Relaxed surfaces of Ca2MoTc2O12 (C2/c)

Miller indices refer to the conventional cell with roughly a = 7.6 Å, b = 11.6 Å, c = 11.7 Å, beta = 109.0°. A slab's termination, or an adsorbate's site, needn't be the most stable one. Unless it was free, the lattice is the bulk crystal's, which may come from another functional.

A (11-1) slab (8 Ca, 4 Mo, 48 O and 8 Tc atoms), relaxed in r2SCAN:
68
Lattice="6.907 0 0 -2.0776 11.5047 0 0 0 30.1305" pbc="T T F"
O 1.948 4.519 7.567
Tc 1.646 4.696 9.204
O 3.457 0.621 9.416
O 1.187 6.344 9.511
O 0.406 3.594 9.672
O -0.79 9.165 9.678
O 3.402 9.846 9.86
O 0.544 0.326 10.113
O 3.089 4.348 10.084
Ca 1.398 8.502 10.383
Tc 4.979 10.203 10.442
Mo 3.517 0.599 11.109
O 5.138 1.1 11.6
O 3.354 7.736 11.603
O 0.998 10.413 11.648
Ca 0.164 2.29 11.67
O 2.424 1.895 11.764
O 5.226 5.493 12.118
O 5.054 9.991 12.145
O 1.001 4.515 12.27
O 0.448 7.444 12.286
Ca 3.357 4.052 12.383
Mo -0.106 5.811 12.817
Tc 3.402 7.602 13.308
O 5.601 3.238 13.602
Ca 0.007 9.454 13.622
O 2.882 6.022 13.712
O 4.981 7.88 13.95
O 2.318 8.763 13.951
O 0.592 1.3 14.056
O 3.08 0.128 14.182
O 2.813 2.921 14.374
O -0.222 5.787 14.566
Tc 2.129 1.408 14.796
Tc 5.56 3.129 15.334
O -1.073 10.255 15.565
O 4.876 1.616 15.757
O 4.609 4.409 15.948
O 0.19 3.237 16.074
O 3.294 7.279 16.18
O 0.631 8.162 16.181
O 2.729 10.02 16.419
O 2.089 1.3 16.529
Ca 5.605 6.588 16.508
Tc 2.21 8.44 16.823
Mo -1.189 10.231 17.314
Ca 4.332 0.486 17.747
O 5.164 8.599 17.845
O 6.688 0.023 17.86
O 0.558 6.051 17.986
O 0.385 10.549 18.013
O 5.266 2.643 18.366
Ca 0.618 2.248 18.46
O 2.551 3.438 18.531
O 4.614 5.629 18.483
O 2.257 8.306 18.527
Mo 4.172 3.938 19.022
Tc 0.632 5.839 19.689
Ca 4.213 7.54 19.747
O 4.601 0.19 20.047
O 0.238 4.212 20.017
O 2.21 6.197 20.27
O 0.376 0.944 20.458
O -0.505 6.877 20.452
O 4.425 9.698 20.619
O 4.233 3.917 20.714
Tc 3.965 11.346 20.926
O 5.741 0.018 22.563

A (111) slab (12 Ca, 6 Mo, 72 O and 12 Tc atoms), relaxed in r2SCAN with the first 34 atoms held:
102
Lattice="6.907 0 0 -0.6476 14.5955 0 0 0 28.3966" pbc="T T F"
Ca 4.853 3.763 12.316
Ca 0.112 8.672 12.437
O 1.332 1.126 12.523
O 3.692 5.806 12.538
O 5.571 10.722 12.628
O 2.52 8.442 12.747
O 4.592 13.352 12.875
O 0.283 3.628 12.975
O 5.346 1.552 13.221
O 2.86 11.163 13.25
O 0.646 6.404 13.282
Tc 1.349 2.447 13.608
Mo 3.579 7.228 13.551
Tc 5.518 12.134 13.639
O 5.181 7.915 13.71
O 2.919 3.163 13.81
O 0.152 12.802 13.965
O 0.631 10.066 14.431
O 5.418 5.11 14.586
O 3.156 0.358 14.687
Mo 4.758 1.045 14.845
Tc 0.081 5.826 14.788
Tc 2.171 10.734 14.758
O 0.784 1.869 15.115
O 4.829 11.706 15.147
O 2.991 6.721 15.175
O 1.147 4.645 15.422
O 3.097 9.517 15.522
O 5.17 14.426 15.649
O 2.118 12.147 15.769
O 4.645 2.467 15.859
O 0.098 7.147 15.874
Ca 0.67 14.197 15.959
Ca 3.484 4.51 16.081
O 2.834 11.225 6.881
O 2.032 13.841 7.606
O 1.742 6.562 7.711
O 4.684 13.06 7.705
O 6.328 1.442 7.795
O 5.071 4.039 8.036
O 0.427 8.995 7.965
Tc 3.076 12.488 7.953
Ca 2.851 4.575 8.079
Ca -0.196 13.981 8.099
O 3.266 2.062 8.321
O 0.422 11.742 8.338
O 5.573 6.89 8.513
Mo 6.244 2.926 8.732
O 0.931 3.669 8.695
Tc 1.439 7.918 8.757
O 2.909 8.747 9.096
O 2.942 11.98 9.59
O 1.282 0.836 9.833
O 3.379 5.932 9.823
O 5.242 10.479 9.789
Tc 2.885 1.5 9.882
Mo -0.179 11.355 9.934
Tc 4.971 6.562 10.049
O 0.741 7.498 10.281
O 3.994 0.287 10.354
O 5.772 2.489 10.416
O -0.565 13.019 10.507
O 5.897 5.318 10.791
O 2.979 2.842 10.945
O 4.95 8.004 11.022
Ca 3.338 10.045 11.028
O 0.962 10.39 10.952
Ca 6.207 0.395 11.4
Ca 2.13 7.878 16.996
O 3.387 0.269 17.374
O -0.18 12.478 17.445
Ca 4.351 12.823 17.368
O 5.358 5.431 17.451
O 2.44 2.955 17.605
O 1.347 9.85 17.889
O 2.565 5.784 17.98
O 4.343 7.986 18.043
O 0.689 0.775 18.115
Tc 3.366 1.711 18.348
Tc 5.452 6.773 18.515
Mo 0.961 11.513 18.463
O 4.958 2.341 18.574
O 0.148 7.437 18.563
O 2.447 12.39 18.608
O 4.747 10.889 18.806
O 4.781 14.121 19.3
Tc -0.009 0.355 19.64
O 0.499 4.604 19.701
Mo 2.093 5.347 19.664
O 2.764 1.383 19.884
O 5.071 6.211 20.075
O 0.36 11.127 20.059
Ca 5.486 3.698 20.317
Ca 0.978 8.888 20.298
O 3.265 4.234 20.36
Tc 4.613 10.38 20.444
O 0.355 13.873 20.431
O 2.009 6.831 20.601
O 6.595 1.711 20.686
O 3.006 9.809 20.692
O 5.658 9.028 20.791
O 4.855 11.644 21.516

A (112) slab (12 Ca, 6 Mo, 72 O and 12 Tc atoms), relaxed in r2SCAN with the first 42 atoms held:
102
Lattice="6.907 0 0 -3.3861 19.3387 0 0 0 28.8042" pbc="T T F"
O 5.346 2.455 12.284
Tc 1.349 3.418 12.437
O 2.919 4.162 12.455
O 3.097 10.742 12.533
O 1.853 18.999 12.644
O 5.418 6.24 12.722
Tc 0.081 6.984 12.74
O 2.991 7.947 12.893
O 2.833 16.391 13.058
Ca 4.281 14.358 13.383
O 0.098 8.534 13.463
O 1.147 5.998 13.647
O 0.121 16.972 13.551
O -0.219 14.212 13.74
Tc 2.78 18.01 13.686
O -2.587 18.738 13.836
O 3.156 1.663 14.001
Mo 4.758 2.367 13.984
O 0.784 3.233 14.04
O 0.954 11.606 14.192
Ca 3.484 6.031 14.319
Ca 2.115 9.572 14.485
O 4.645 3.997 14.612
O -2.092 12.37 14.764
Mo 0.84 13.236 14.82
O 2.442 13.941 14.803
O -2.108 16.204 14.968
O 5.817 1.391 15.064
Tc -0.567 16.932 15.118
O 4.451 9.605 15.157
O 5.501 7.069 15.341
O 2.091 17.97 15.253
Ca 1.318 1.246 15.422
O -0.621 18.551 15.746
O 2.607 7.656 15.911
Tc -1.39 8.619 16.064
O 0.181 9.363 16.082
O 0.359 15.943 16.16
O 2.501 4.861 16.271
O 2.679 11.441 16.35
Tc 4.25 12.185 16.367
O 0.253 13.148 16.52
O 3.466 1.819 7.241
Tc 3.21 1.716 8.895
O -2.151 16.597 8.875
O -2.337 13.706 8.981
O 1.586 1.249 9.174
O -1.02 11.277 9.235
O 4.37 0.628 9.58
O 3.536 3.275 9.602
O 2.771 11.754 9.948
Tc -1.322 12.825 9.979
Ca 0.088 9.471 10.076
O 0.167 13.678 10.127
O 2.33 8.931 10.197
O 2.43 15.861 10.365
Mo -2.827 16.501 10.429
O 3.64 6.394 10.532
Ca 6.377 0.715 10.814
O 5.097 8.749 10.991
O -2.923 18.182 11.048
Ca 4.772 4.489 11.109
O 0.58 7.147 11.12
Mo 3.496 8.031 11.157
O 0.277 4.364 11.469
O 0.596 11.161 11.488
Tc 2.199 11.804 11.527
O -2.032 12.677 11.547
O -1.711 15.542 11.528
O 1.405 1.88 11.725
Ca 0.664 15.347 11.721
O 2.212 13.433 12.147
O 3.387 2.17 16.657
Ca 4.934 0.257 17.083
O 4.193 13.723 17.079
O 0.402 0.061 17.276
O 0.724 2.927 17.257
Tc 3.4 3.799 17.277
O 5.003 4.442 17.316
O -1.585 11.239 17.335
Mo 2.103 7.572 17.647
O 5.018 8.456 17.684
Ca 0.826 11.115 17.695
O 0.502 6.855 17.813
O -1.772 16.76 17.757
Ca -0.778 14.888 17.991
O 1.959 9.209 18.272
Mo -1.868 18.441 18.376
O -0.217 19.08 18.44
O 3.269 6.672 18.607
O 5.431 1.925 18.677
Ca 5.51 6.132 18.728
Tc 0.013 2.778 18.826
O 2.828 3.849 18.856
O 2.063 12.328 19.202
O 1.229 14.976 19.224
O -0.288 4.326 19.569
O 4.013 14.354 19.63
O 1.029 1.897 19.823
Tc 2.388 13.887 19.909
O -2.544 18.345 19.929
O 2.133 13.784 21.563

A (010) slab (8 Ca, 4 Mo, 48 O and 8 Tc atoms), relaxed in r2SCAN with the first 26 atoms held:
68
Lattice="7.5884 0 0 -3.782 11.0621 0 0 0 25.9018" pbc="T T F"
O 2.37 6.72 10.659
O 3.34 9.873 10.659
Mo 4.746 2.766 11.397
Tc 0.953 6.427 11.57
Ca 4.678 6.476 11.555
Ca 1.032 10.117 11.555
Tc -2.832 10.166 11.57
O 5.175 1.321 12.382
O 4.316 4.21 12.382
O 0.624 7.847 12.462
O -2.502 8.746 12.462
O 0.607 0.413 12.62
O 1.296 5.118 12.62
O -1.284 5.944 13.282
O -0.595 10.649 13.282
O 2.515 2.316 13.439
O -0.611 3.215 13.439
O 3.284 6.852 13.52
O 2.425 9.741 13.52
Tc 2.844 0.896 14.332
Ca 6.569 0.945 14.347
Tc -0.941 4.635 14.332
Ca 2.923 4.586 14.347
Mo 2.855 8.297 14.505
O 4.261 1.189 15.243
O 5.231 4.342 15.243
O 6.579 0.204 6.547
O 2.912 5.327 6.547
O 3.198 2.755 7.454
O 6.293 2.776 7.454
Tc 6.531 1.137 7.935
Tc 2.96 4.394 7.935
O -0.665 6.852 7.853
O -1.214 9.741 7.853
Ca 2.805 0.788 8.668
O 0.462 1.026 8.741
O 1.441 4.505 8.741
Ca -0.902 4.743 8.668
Mo -0.939 8.297 8.828
O 5.217 0.574 8.929
O 4.274 4.957 8.929
O -2.339 7.952 9.869
O 0.46 8.641 9.869
O 3.406 2.323 10.367
O 6.086 3.208 10.367
O -0.436 5.961 10.628
O -1.442 10.633 10.628
O 1.455 0.43 15.274
O 0.449 5.101 15.274
O 1.515 7.854 15.535
O 4.195 8.739 15.535
O -0.448 2.421 16.033
O 2.351 3.11 16.033
O 3.326 6.105 16.972
O 2.383 10.488 16.972
Mo 0.952 2.766 17.074
Ca 0.914 6.319 17.233
O -1.429 6.557 17.16
O -0.45 10.036 17.16
Ca -2.793 10.274 17.233
O 1.226 1.321 18.049
O 0.677 4.21 18.049
Tc 4.64 6.668 17.967
Tc 1.069 9.925 17.967
O 1.307 8.286 18.448
O 4.402 8.308 18.448
O 4.688 5.735 19.355
O 1.021 10.858 19.355

A (10-1) slab (12 Ca, 6 Mo, 72 O and 12 Tc atoms), relaxed in r2SCAN:
102
Lattice="11.5431 0 0 0 11.6908 0 0 0 29.8891" pbc="T T F"
O 6.009 0.813 7.803
O 11.305 6.658 7.803
O 8.526 0.136 8.75
O 8.789 5.981 8.75
Tc 7.082 1.026 9.072
Tc 10.233 6.871 9.072
O 7.395 2.723 9.262
O 9.919 8.569 9.262
O 10.905 2.501 9.707
O 6.41 8.346 9.707
Ca 7.315 4.868 10.258
Ca 9.999 10.713 10.258
O 6.364 0.433 10.523
O 10.951 6.278 10.523
O 5.165 5.787 11.054
O 0.607 11.632 11.054
Mo 10.176 2.514 11.238
Mo 7.138 8.36 11.238
O 9.283 0.938 11.399
O 9.125 3.99 11.375
O 8.032 6.784 11.399
O 8.19 9.835 11.375
O 2.967 4.517 12.249
O 2.804 10.362 12.249
O 6.332 3.658 12.279
O 10.982 9.504 12.279
Tc 4.109 5.783 12.411
Tc 1.662 11.629 12.411
O 2.487 1.432 12.508
O 11.427 2.717 12.471
O 3.284 7.277 12.508
O 5.887 8.562 12.471
Ca 7.419 0.074 12.578
Ca 9.896 5.919 12.578
O 5.515 1.097 13.518
O 0.257 6.942 13.518
O 8.171 2.099 13.643
O 9.143 7.944 13.643
Tc 7.221 3.516 13.733
Tc 10.094 9.362 13.733
Ca 1.567 3.34 13.844
Ca 4.204 9.185 13.844
O 8.228 4.89 13.886
O 4.988 5.598 13.88
O 9.086 10.735 13.886
O 0.784 11.443 13.88
O 11.078 4.574 14.732
O 6.237 10.42 14.732
Mo 4.501 1.082 14.945
O 2.275 5.435 14.899
Mo 1.27 6.927 14.945
O 3.496 11.281 14.899
O 3.496 2.573 14.99
O 2.275 8.419 14.99
O 6.237 3.434 15.157
O 11.078 9.28 15.157
O 0.784 2.411 16.009
O 9.086 3.119 16.003
Ca 4.204 4.669 16.046
O 4.988 8.256 16.009
O 8.228 8.964 16.003
Ca 1.567 10.514 16.046
O 8.171 0.064 16.246
Tc 10.094 4.492 16.157
O 9.143 5.909 16.246
Tc 7.221 10.338 16.157
O 5.515 1.067 16.371
O 0.257 6.912 16.371
Ca 7.419 2.089 17.311
Ca 9.896 7.934 17.311
O 2.487 0.731 17.381
O 5.887 5.292 17.418
O 3.284 6.577 17.381
O 11.427 11.137 17.418
Tc 1.662 2.225 17.479
Tc 4.109 8.07 17.479
O 2.804 3.492 17.64
O 10.982 4.35 17.61
O 2.967 9.337 17.64
O 6.332 10.195 17.61
O 9.283 1.225 18.49
O 8.19 4.018 18.514
O 8.032 7.07 18.49
O 9.125 9.864 18.514
Mo 7.138 5.494 18.652
Mo 10.176 11.34 18.652
O 0.607 2.222 18.835
O 5.165 8.067 18.835
O 6.364 1.73 19.366
O 10.951 7.576 19.366
Ca 9.999 3.141 19.631
Ca 7.315 8.986 19.631
O 6.41 5.508 20.182
O 10.905 11.353 20.182
O 9.919 5.285 20.628
O 7.395 11.131 20.628
Tc 7.082 1.138 20.817
Tc 10.233 6.983 20.817
O 8.526 2.027 21.139
O 8.789 7.873 21.139
O 6.009 1.351 22.086
O 11.305 7.196 22.086

A (110) slab (8 Ca, 4 Mo, 48 O and 8 Tc atoms), relaxed in r2SCAN with the first 26 atoms held:
68
Lattice="6.907 0 0 2.0909 11.5103 0 0 0 28.8321" pbc="T T F"
O 7.568 6.482 12.344
O 7.437 11.322 12.449
Ca 4.853 2.198 12.549
O 7.19 1.801 13.092
O 4.856 6.623 13.094
Tc 1.349 0.463 13.174
O 5.247 9.625 13.282
O 3.692 3.962 13.604
O 2.919 1.03 13.657
Mo 6.849 10.183 13.713
O 7.908 8.744 13.937
Ca 3.409 8.406 14.123
O 2.875 10.819 14.302
O 7.553 4.195 14.53
Ca 7.019 6.609 14.709
O 2.52 6.27 14.895
Mo 3.579 4.832 15.119
O 5.418 2.475 15.175
O 6.735 11.052 15.228
O 5.181 5.39 15.55
O 1.147 1.704 15.74
Tc 6.988 3.041 15.658
O 5.571 8.392 15.739
Ca 3.484 1.306 16.283
O 2.991 3.692 16.383
O 2.86 8.532 16.488
O 1.982 0.775 7.126
O 5.514 1.462 7.687
O 3.814 3.683 8.399
Tc 1.86 0.393 8.748
Mo 5.279 2.764 8.776
O 6.689 3.831 8.786
O 2.544 10.928 8.985
O 5.363 11.02 9.203
Ca 1.893 4.238 9.364
O 1.766 1.866 9.65
O 1.531 6.603 9.675
Ca 7.459 11.124 10.074
O 5.057 1.876 10.363
O 5.451 6.592 10.368
O 7.321 8.886 10.826
O 3.268 5.119 11.149
Tc 8.262 7.482 11.135
Tc 4.835 5.666 11.629
O 3.522 11.291 11.631
O 2.88 8.013 11.702
O 5.835 4.279 11.794
O 4.593 10.735 17.038
O 7.548 7.002 17.131
O 6.906 3.724 17.201
Tc 5.593 9.349 17.203
Tc 2.166 7.532 17.697
O 7.16 9.896 17.684
O 3.107 6.128 18.006
O 3.28 1.628 18.469
O 4.977 8.423 18.464
Ca 2.968 3.891 18.758
O 6.571 1.639 19.182
O 1.99 8.411 19.157
Ca 8.535 10.777 19.468
O 5.065 3.994 19.629
O 0.977 4.087 19.847
O 3.739 11.184 20.046
Mo 3.058 0.74 20.057
Tc 6.477 3.111 20.084
O 6.614 11.332 20.433
O 2.823 2.042 21.145
O 6.355 2.73 21.706

A (111) slab (12 Ca, 6 Mo, 72 O and 12 Tc atoms), relaxed in r2SCAN with the first 66 atoms held:
102
Lattice="6.907 0 0 -0.6476 14.5955 0 0 0 32.5785" pbc="T T F"
Ca 0.112 8.672 12.125
O 1.332 1.126 12.211
O 3.692 5.806 12.226
O 5.571 10.722 12.316
O 2.52 8.442 12.435
O 4.592 13.352 12.563
O 0.283 3.628 12.663
O 5.346 1.552 12.909
O 2.86 11.163 12.938
O 0.646 6.404 12.97
Mo 3.579 7.228 13.239
Tc 1.349 2.447 13.296
Tc 5.518 12.134 13.327
O 5.181 7.915 13.398
O 2.919 3.163 13.498
O 0.152 12.802 13.653
O 0.631 10.066 14.119
O 5.418 5.11 14.274
O 3.156 0.358 14.375
Tc 2.171 10.734 14.446
Mo 4.758 1.045 14.533
Tc 0.081 5.826 14.476
O 0.784 1.869 14.803
O 4.829 11.706 14.835
O 2.991 6.721 14.864
O 1.147 4.645 15.11
O 3.097 9.517 15.21
O 5.17 14.426 15.337
O 4.645 2.467 15.547
O 2.118 12.147 15.457
O 0.098 7.147 15.562
Ca 0.67 14.197 15.647
Ca 3.484 4.51 15.769
Ca 2.115 7.899 16.81
Ca 4.281 12.808 16.931
O 5.501 5.262 17.016
O 0.954 9.942 17.031
O 3.481 0.263 17.122
O -0.219 12.579 17.241
O 2.501 2.893 17.369
O 4.451 7.764 17.469
O 0.769 0.704 17.744
O 2.607 5.689 17.715
O 4.815 10.54 17.775
Mo 0.84 11.365 18.045
Tc 3.427 1.675 18.133
Tc 5.517 6.583 18.102
O 2.442 12.052 18.204
O 0.181 7.3 18.304
O 4.968 2.343 18.459
O 4.799 14.203 18.925
O 2.679 9.246 19.08
O 0.417 4.495 19.181
Tc 0.08 0.275 19.252
Mo 2.02 5.181 19.339
Tc 4.25 9.963 19.282
O 2.739 1.247 19.641
O 4.952 6.006 19.609
O 0.253 10.857 19.669
O 5.316 8.782 19.916
O 0.359 13.654 20.016
O 3.079 3.967 20.143
O 0.027 1.688 20.263
O 1.906 6.604 20.353
O 4.266 11.284 20.368
Ca 5.486 3.738 20.453
O 0.791 6.974 7.646
O 3.412 2.187 7.895
O 0.318 11.457 8.119
Tc 1.285 6.844 9.246
Tc 3.173 1.624 9.451
O 2.641 7.896 9.54
O 1.555 1.063 9.599
O 1.701 5.235 9.568
O 5.041 10.419 9.606
Mo -0.29 11.236 9.682
O 4.351 0.395 9.789
O -0.027 7.317 10.301
O -0.447 12.84 10.46
O 3.508 2.904 10.577
Ca 3.144 9.855 10.634
O 0.923 10.235 10.618
Ca 6.39 0.207 10.937
Ca 4.784 3.818 12.231
Ca 0.815 8.592 20.347
Ca 6.116 12.203 21.641
Ca 2.454 2.554 21.945
O 4.676 2.174 21.96
O 2.09 9.506 22.001
O 5.398 14.165 22.119
O 5.626 5.093 22.277
O 1.248 12.015 22.789
Mo 5.889 1.174 22.897
O 0.558 1.991 22.972
O 2.957 4.513 23.038
O 3.898 7.175 23.011
O 4.044 11.346 22.979
Tc 2.426 10.786 23.128
Tc 4.314 5.565 23.333
O 5.28 0.953 24.46
O 2.186 10.223 24.684
O 4.807 5.435 24.933

A (001) slab (8 Ca, 4 Mo, 48 O and 8 Tc atoms), relaxed in r2SCAN:
68
Lattice="6.907 0 0 -2.7385 6.3409 0 0 0 37.9696" pbc="T T F"
O 3.29 0.983 7.757
O 6.022 0.624 8.269
O 1.407 4.76 8.264
Tc 4.418 0.093 8.64
Ca 0.235 2.81 9.053
O 4.903 2.986 9.398
O 2.153 2.621 10.196
O 4.111 0.309 10.317
Mo 3.737 3.224 10.705
O 3.595 4.937 11.027
O -0.194 4.035 11.144
O 0.291 1.558 12.189
O 4.295 2.375 12.199
Ca 5.189 0.103 12.463
Tc 0.338 3.234 12.557
O 1.918 3.831 12.957
O 0.129 6.018 13.051
O -0.716 3.504 13.877
O 4.392 5.7 13.908
Tc -0.952 6.32 14.343
Ca 3.834 3.094 14.412
O 1.791 1.668 14.612
O 4.698 0.848 14.775
O 2.668 4.598 15.802
O -0.401 5.564 15.774
Mo 2.548 6.295 16.218
O -0.017 0.526 16.631
O 4.811 2.939 16.674
O 4.227 0.136 17.664
O 2.338 2.475 17.794
Ca 1.819 0.056 18.041
Tc 3.878 3.157 18.09
O 3.826 4.845 18.501
O -0.368 4.087 18.569
O 4.563 2.294 19.401
O 0.369 1.536 19.469
Tc 0.317 3.224 19.879
Ca 2.377 6.326 19.929
O 1.857 3.907 20.176
O -0.032 6.246 20.306
O -0.616 3.443 21.295
O 4.212 5.855 21.339
Mo 1.647 0.087 21.751
O 4.596 0.818 22.195
O 1.527 1.783 22.167
O -0.503 5.533 23.195
O 2.404 4.714 23.357
Tc 5.147 0.062 23.627
Ca 0.361 3.287 23.558
O -0.197 0.682 24.062
O 4.911 2.877 24.093
O 4.066 0.364 24.919
O 2.277 2.55 25.012
Tc 3.857 3.147 25.412
Ca -0.994 6.279 25.506
O -0.1 4.006 25.771
O 3.904 4.824 25.781
O 4.389 2.347 26.825
O 0.6 1.444 26.943
Mo 0.459 3.157 27.265
O 0.084 6.073 27.652
O 2.042 3.76 27.774
O -0.708 3.396 28.571
Ca 3.96 3.572 28.916
Tc -0.222 6.289 29.329
O 2.788 1.622 29.706
O -1.827 5.758 29.7
O 0.905 5.398 30.213

A (110) slab (8 Ca, 4 Mo, 48 O and 8 Tc atoms), relaxed in r2SCAN with the first 36 atoms held:
68
Lattice="6.907 0 0 2.0909 11.5103 0 0 0 30.6571" pbc="T T F"
O 2.875 10.819 12.168
O 7.553 4.195 12.395
Ca 7.019 6.609 12.575
O 2.52 6.27 12.761
O 5.418 2.475 13.041
Mo 3.579 4.832 12.984
O 6.735 11.052 13.094
O 5.181 5.39 13.415
Tc 6.988 3.041 13.523
O 1.147 1.704 13.606
O 5.571 8.392 13.604
Ca 3.484 1.306 14.148
O 2.991 3.692 14.248
O 2.86 8.532 14.353
O 4.592 10.678 14.926
O 7.538 7.043 14.969
O 7.005 3.788 15.061
Tc 5.518 9.253 15.112
Tc 2.171 7.514 15.545
O 5.501 1.468 15.596
O 3.097 6.089 15.731
O 7.059 9.724 15.688
O 4.829 8.234 16.304
O 2.607 1.564 16.409
Ca 2.115 3.951 16.509
Tc 5.517 2.215 17.134
O 4.451 3.553 17.051
O 2.118 8.375 17.053
O 2.508 11.377 17.242
O 7.088 2.782 17.617
O 7.861 5.715 17.563
Mo 2.02 0.425 17.673
O 5.17 10.496 17.896
Ca 7.577 10.158 18.082
O 4.952 1.061 18.262
O 4.815 5.947 18.489
O 8.186 7.08 7.854
O 2.309 4.744 8.872
Tc 1.751 6.294 9.265
O 3.589 11.34 9.519
O 3.018 7.203 10.042
O 7.288 6.173 10.337
O 7.311 11.299 10.372
Ca 4.83 2.051 10.734
O 7.125 1.811 10.904
Tc 1.33 0.49 11.043
O 5.179 9.559 11.169
O 3.745 3.978 11.464
O 2.874 1.147 11.555
Mo 6.785 10.135 11.593
O 7.867 8.708 11.784
Ca 3.269 8.458 11.957
Ca 4.421 8.308 18.7
O 6.73 8.058 18.873
O 2.724 4.109 19.102
Mo 7.811 6.631 19.064
O 1.854 1.278 19.193
O 2.511 7.208 19.488
Tc 4.268 4.766 19.614
O 5.38 3.445 19.753
Ca 0.768 3.205 19.923
O 7.285 5.468 20.285
O 7.309 10.593 20.32
O 4.671 9.564 20.615
O 4.101 5.426 21.138
Tc 5.938 10.472 21.392
O 3.29 0.512 21.785
O 6.41 9.687 22.803
